Relaxed structures from a DFT study of these cases:
- the reaction Cu* + 2 Cl* → Cu vacancy + CuCl2(g) at a top Cu atom (originally bonded to 4 Cl) on CuCl2(001)
- the reaction Cu* + Cl* + CH4(g) → Cu(CH3)* + HCl(g) at a top Cu atom (originally bonded to 4 Cl) on CuCl2(001)
- the reaction Cu(CH3)* + Cl* → Cu vacancy + CuCl(CH3)(g) at a top Cu atom (originally bonded to 4 Cl) on CuCl2(001)
- the reaction Cu* + 2 Cl* + CH4(g) → Cu vacancy + CuCl(CH3)(g) + HCl(g) at a top Cu atom (originally bonded to 4 Cl) on CuCl2(001)
- the etch reaction CuCl2(s) + CH4(g) → CuCl(CH3)(g) + HCl(g) of bulk CuCl2 (C2/m)
- a top Cu atom (originally bonded to 4 Cl) carrying 1 CH3 (the surface has 1 Cl fewer) on CuCl2(001)

They can include metastable forms and reference structures, such as a clean host or a free molecule. Learned potentials proposed many of the starting structures, and made any amorphous part.

A slab (1 C, 59 Cl, 30 Cu and 3 H atoms, net moment 28 μB), relaxed in r2SCAN+rVV10 with the first 30 atoms held:
93
Lattice="13.0369 0 0 -2.5868 12.7777 0 0 0 27.5" pbc="T T F"
Cl 9.778 0.508 6
Cl 6.129 1.36 6
Cl 2.48 2.212 6.001
Cl 11.868 3.064 6
Cl 8.219 3.916 6
Cl 4.57 4.767 6.001
Cl 0.921 5.619 6
Cl 10.309 6.471 6
Cl 6.66 7.323 6.001
Cl 3.011 8.175 6
Cl -0.638 9.027 6
Cl 8.75 9.879 6
Cl 5.101 10.73 6
Cl 1.452 11.582 6
Cl -2.197 12.434 6.001
Cu 4.473 0.582 7.36
Cu 0.824 1.434 7.36
Cu 10.212 2.286 7.36
Cu 6.563 3.138 7.36
Cu 2.914 3.989 7.36
Cu -0.735 4.841 7.36
Cu 8.653 5.693 7.36
Cu 5.004 6.545 7.36
Cu 1.355 7.397 7.36
Cu 10.743 8.249 7.36
Cu 7.094 9.1 7.36
Cu 3.445 9.952 7.36
Cu -0.204 10.804 7.36
Cu 9.184 11.656 7.36
Cu 5.535 12.508 7.36
Cl 12.193 0.667 8.707
Cl 8.55 1.509 8.716
Cl 4.905 2.359 8.719
Cl 1.257 3.214 8.717
Cl 10.641 4.068 8.716
Cl 6.995 4.916 8.719
Cl 3.351 5.766 8.721
Cl -0.3 6.619 8.719
Cl 9.082 7.473 8.72
Cl 5.439 8.323 8.721
Cl 1.788 9.174 8.718
Cl -1.856 10.022 8.713
Cl 7.534 10.871 8.731
Cl 3.876 11.733 8.717
Cl 0.228 12.583 8.718
Cl 9.815 11.315 11.572
Cl 4.87 0.254 11.749
Cl 1.271 1.127 11.734
Cl 10.581 1.979 11.72
Cl -0.343 4.519 11.748
Cl 3.792 9.641 11.744
Cl 5.885 12.198 11.67
Cl 6.938 2.827 11.761
Cl 3.321 3.67 11.765
Cl 9.01 5.401 11.777
Cl 5.398 6.247 11.847
Cl 1.757 7.06 11.769
Cl 11.116 7.917 11.762
Cl 0.205 10.463 11.765
Cl 7.288 8.862 12.045
Cu 7.767 11.033 12.434
Cu 12.598 0.28 13.033
Cu 4.096 11.509 12.98
Cu 8.974 1.178 13.115
Cu 5.275 2.058 13.108
Cu 1.64 2.891 13.103
Cu 11.068 3.71 13.128
Cu 3.721 5.432 13.142
Cu 0.087 6.289 13.115
Cu 2.12 8.891 13.08
Cu -1.528 9.735 13.081
Cu 0.575 12.279 13.09
Cu 7.399 4.575 13.151
Cu 9.509 7.125 13.173
Cu 5.841 7.908 13.373
Cl 8.262 12.287 14.291
Cl 7.297 0.381 14.431
Cl -0.045 2.083 14.416
H 5.641 10.091 14.445
Cl 3.637 1.253 14.469
Cl 9.384 2.959 14.474
Cl 5.736 3.796 14.506
Cl 2.067 4.648 14.492
Cl 11.486 5.497 14.484
Cl 0.536 8.055 14.48
Cl 9.973 8.881 14.518
Cl 2.596 10.633 14.477
Cl -1.065 11.495 14.459
Cl 7.88 6.305 14.566
Cl 4.164 7.181 14.581
H 7.307 9.389 14.698
C 6.235 9.233 14.757
H 5.9 8.801 15.695

A slab (1 C, 59 Cl, 30 Cu and 3 H atoms, net moment 28 μB), relaxed in r2SCAN+rVV10 with the first 30 atoms held:
93
Lattice="13.0369 0 0 -2.5868 12.7777 0 0 0 27.5" pbc="T T F"
Cl 9.778 0.508 6
Cl 6.129 1.36 6
Cl 2.48 2.212 6.001
Cl 11.868 3.064 6
Cl 8.219 3.916 6
Cl 4.57 4.767 6.001
Cl 0.921 5.619 6
Cl 10.309 6.471 6
Cl 6.66 7.323 6.001
Cl 3.011 8.175 6
Cl -0.638 9.027 6
Cl 8.75 9.879 6
Cl 5.101 10.73 6
Cl 1.452 11.582 6
Cl -2.197 12.434 6.001
Cu 4.473 0.582 7.36
Cu 0.824 1.434 7.36
Cu 10.212 2.286 7.36
Cu 6.563 3.138 7.36
Cu 2.914 3.989 7.36
Cu -0.735 4.841 7.36
Cu 8.653 5.693 7.36
Cu 5.004 6.545 7.36
Cu 1.355 7.397 7.36
Cu 10.743 8.249 7.36
Cu 7.094 9.1 7.36
Cu 3.445 9.952 7.36
Cu -0.204 10.804 7.36
Cu 9.184 11.656 7.36
Cu 5.535 12.508 7.36
Cl 12.204 0.655 8.719
Cl 8.558 1.506 8.72
Cl 4.913 2.355 8.713
Cl 1.246 3.219 8.707
Cl 10.643 4.065 8.717
Cl 6.995 4.918 8.722
Cl 3.358 5.761 8.731
Cl -0.301 6.622 8.718
Cl 9.088 7.47 8.72
Cl 5.439 8.321 8.722
Cl 1.788 9.175 8.719
Cl -1.858 10.026 8.72
Cl 7.531 10.874 8.722
Cl 3.88 11.73 8.719
Cl 0.23 12.582 8.719
Cl 3.372 3.433 11.57
Cl 1.211 1.053 11.734
Cl 10.601 1.967 11.748
Cl -0.365 4.542 11.719
Cl 1.733 7.111 11.672
Cl 3.81 9.68 11.742
Cl 0.193 10.479 11.746
Cl 4.886 0.249 11.767
Cl 6.961 2.837 11.762
Cl 9.007 5.401 11.775
Cl 11.116 7.945 11.759
Cl 7.459 8.775 11.846
Cl 9.577 11.321 11.765
Cl 5.944 12.178 11.769
Cl 5.282 6.4 12.037
Cu 3.259 5.491 12.441
Cu 1.705 2.897 13.036
Cu 2.041 9.005 12.979
Cu 12.593 0.345 13.105
Cu 8.953 1.19 13.117
Cu 5.257 2.094 13.081
Cu 11.074 3.72 13.127
Cu 0.106 6.274 13.115
Cu 9.496 7.144 13.149
Cu -1.497 9.729 13.103
Cu 7.93 10.579 13.142
Cu 4.223 11.463 13.082
Cu 0.588 12.305 13.086
Cu 7.415 4.573 13.171
Cu 5.909 8.02 13.362
Cl 2.114 4.766 14.291
H 3.685 7.626 14.284
Cl 0.013 2.157 14.418
Cl 0.549 8.076 14.431
Cl 7.311 0.402 14.483
Cl 3.621 1.289 14.456
Cl 9.407 2.956 14.482
Cl 5.787 3.769 14.518
Cl 11.474 5.521 14.472
Cl 9.933 8.927 14.503
Cl 2.611 10.646 14.475
Cl -1.029 11.488 14.469
Cl 8.369 12.355 14.493
Cl 7.896 6.331 14.565
Cl 6.305 9.795 14.581
C 4.653 7.376 14.716
H 4.845 6.308 14.764
H 4.859 7.91 15.637

A slab (1 C, 59 Cl, 30 Cu and 3 H atoms, net moment 28 μB), relaxed in r2SCAN+rVV10 with the first 30 atoms held:
93
Lattice="13.0369 0 0 -2.5868 12.7777 0 0 0 27.5" pbc="T T F"
Cl 9.778 0.508 6
Cl 6.129 1.36 6
Cl 2.48 2.212 6.001
Cl 11.868 3.064 6
Cl 8.219 3.916 6
Cl 4.57 4.767 6.001
Cl 0.921 5.619 6
Cl 10.309 6.471 6
Cl 6.66 7.323 6.001
Cl 3.011 8.175 6
Cl -0.638 9.027 6
Cl 8.75 9.879 6
Cl 5.101 10.73 6
Cl 1.452 11.582 6
Cl -2.197 12.434 6.001
Cu 4.473 0.582 7.36
Cu 0.824 1.434 7.36
Cu 10.212 2.286 7.36
Cu 6.563 3.138 7.36
Cu 2.914 3.989 7.36
Cu -0.735 4.841 7.36
Cu 8.653 5.693 7.36
Cu 5.004 6.545 7.36
Cu 1.355 7.397 7.36
Cu 10.743 8.249 7.36
Cu 7.094 9.1 7.36
Cu 3.445 9.952 7.36
Cu -0.204 10.804 7.36
Cu 9.184 11.656 7.36
Cu 5.535 12.508 7.36
Cl 12.205 0.655 8.719
Cl 8.557 1.506 8.72
Cl 4.913 2.355 8.714
Cl 1.245 3.22 8.707
Cl 10.642 4.066 8.717
Cl 6.995 4.918 8.723
Cl 3.358 5.76 8.732
Cl -0.302 6.623 8.718
Cl 9.088 7.47 8.72
Cl 5.439 8.32 8.723
Cl 1.788 9.175 8.719
Cl -1.858 10.025 8.72
Cl 7.531 10.874 8.722
Cl 3.881 11.729 8.719
Cl 0.23 12.582 8.719
Cl 3.369 3.443 11.568
Cl 1.212 1.059 11.728
Cl 10.603 1.964 11.747
Cl -0.369 4.542 11.712
Cl 1.72 7.118 11.659
Cl 4.89 0.252 11.771
Cl 6.958 2.841 11.765
Cl 9.007 5.403 11.778
Cl 11.122 7.948 11.759
Cl 7.455 8.777 11.849
Cl 3.824 9.671 11.753
Cl 0.197 10.484 11.75
Cl 9.578 11.32 11.762
Cl 5.946 12.179 11.77
Cl 5.274 6.405 12.058
Cu 3.226 5.515 12.413
Cu 1.702 2.898 13.026
Cu 2.058 8.993 12.986
Cu 12.592 0.347 13.099
Cu 8.955 1.189 13.118
Cu 5.26 2.098 13.09
Cu 11.069 3.723 13.122
Cu 0.098 6.275 13.108
Cu -1.492 9.732 13.105
Cu 7.932 10.581 13.142
Cu 4.224 11.465 13.083
Cu 0.597 12.303 13.095
Cu 7.413 4.576 13.174
Cu 9.504 7.143 13.153
Cu 5.923 8.011 13.383
Cl 2.105 4.767 14.28
Cl 0.015 2.16 14.41
Cl 0.559 8.071 14.431
Cl 7.308 0.406 14.483
Cl 3.625 1.287 14.463
Cl 9.405 2.956 14.481
Cl 5.778 3.781 14.518
Cl 11.474 5.523 14.469
Cl 9.939 8.93 14.505
Cl 2.607 10.651 14.478
Cl -1.024 11.489 14.473
Cl 8.371 12.357 14.491
H 4.531 6.349 14.605
Cl 7.906 6.331 14.569
Cl 6.313 9.798 14.59
H 3.878 8.056 14.723
C 4.737 7.393 14.81
H 5.311 7.557 15.717

A slab (1 C, 59 Cl, 30 Cu and 3 H atoms, net moment 28 μB), relaxed in r2SCAN+rVV10 with the first 30 atoms held:
93
Lattice="13.0369 0 0 -2.5868 12.7777 0 0 0 27.5" pbc="T T F"
Cl 9.778 0.508 6
Cl 6.129 1.36 6
Cl 2.48 2.212 6.001
Cl 11.868 3.064 6
Cl 8.219 3.916 6
Cl 4.57 4.767 6.001
Cl 0.921 5.619 6
Cl 10.309 6.471 6
Cl 6.66 7.323 6.001
Cl 3.011 8.175 6
Cl -0.638 9.027 6
Cl 8.75 9.879 6
Cl 5.101 10.73 6
Cl 1.452 11.582 6
Cl -2.197 12.434 6.001
Cu 4.473 0.582 7.36
Cu 0.824 1.434 7.36
Cu 10.212 2.286 7.36
Cu 6.563 3.138 7.36
Cu 2.914 3.989 7.36
Cu -0.735 4.841 7.36
Cu 8.653 5.693 7.36
Cu 5.004 6.545 7.36
Cu 1.355 7.397 7.36
Cu 10.743 8.249 7.36
Cu 7.094 9.1 7.36
Cu 3.445 9.952 7.36
Cu -0.204 10.804 7.36
Cu 9.184 11.656 7.36
Cu 5.535 12.508 7.36
Cl 12.204 0.655 8.718
Cl 8.558 1.506 8.72
Cl 4.912 2.356 8.714
Cl 1.246 3.219 8.708
Cl 10.643 4.066 8.717
Cl 6.994 4.918 8.722
Cl 3.358 5.761 8.731
Cl -0.302 6.622 8.718
Cl 9.088 7.47 8.72
Cl 5.44 8.32 8.722
Cl 1.788 9.175 8.718
Cl -1.858 10.025 8.72
Cl 7.531 10.874 8.722
Cl 3.881 11.73 8.718
Cl 0.23 12.583 8.719
Cl 3.351 3.473 11.576
Cl 1.188 1.091 11.742
Cl -0.391 4.572 11.72
Cl 1.697 7.148 11.668
Cl 3.792 9.707 11.749
Cl 4.863 0.28 11.772
Cl 10.577 1.996 11.754
Cl 6.936 2.867 11.767
Cl 8.983 5.432 11.778
Cl 11.095 7.975 11.762
Cl 0.169 10.513 11.752
Cl 9.553 11.356 11.77
Cl 5.919 12.211 11.775
Cl 7.435 8.808 11.852
Cl 5.249 6.437 12.052
Cu 3.209 5.54 12.432
Cu 1.682 2.935 13.038
Cu 2.023 9.03 12.983
Cu 12.568 0.378 13.11
Cu 8.929 1.223 13.123
Cu 5.234 2.123 13.089
Cu 11.049 3.751 13.132
Cu 0.076 6.306 13.115
Cu -1.516 9.759 13.109
Cu 7.904 10.614 13.148
Cu 4.199 11.495 13.086
Cu 0.569 12.333 13.096
Cu 7.394 4.6 13.177
Cu 9.474 7.172 13.152
Cu 5.902 8.039 13.382
Cl 2.086 4.801 14.295
Cl -0.009 2.191 14.421
Cl 0.529 8.105 14.435
Cl 7.286 0.432 14.489
Cl 3.598 1.32 14.464
Cl 9.381 2.989 14.49
Cl 5.762 3.8 14.521
Cl 11.45 5.552 14.475
Cl 9.911 8.958 14.504
Cl 2.584 10.678 14.479
Cl -1.053 11.519 14.476
Cl 8.345 12.388 14.501
Cl 7.875 6.361 14.57
H 3.767 7.912 14.562
Cl 6.281 9.826 14.59
H 4.662 6.32 14.658
C 4.7 7.397 14.785
H 5.15 7.715 15.72

A molecule (1 C, 1 Cl, 1 Cu and 3 H atoms, net moment 1 μB), relaxed in r2SCAN+rVV10:
6
pbc="F F F"
Cu -0.404 0.663 -0.86
Cl -0.891 0.286 -2.828
C 0.243 -0.154 0.711
H 0.253 0.684 1.418
H -0.445 -0.936 1.025
H 1.244 -0.543 0.535
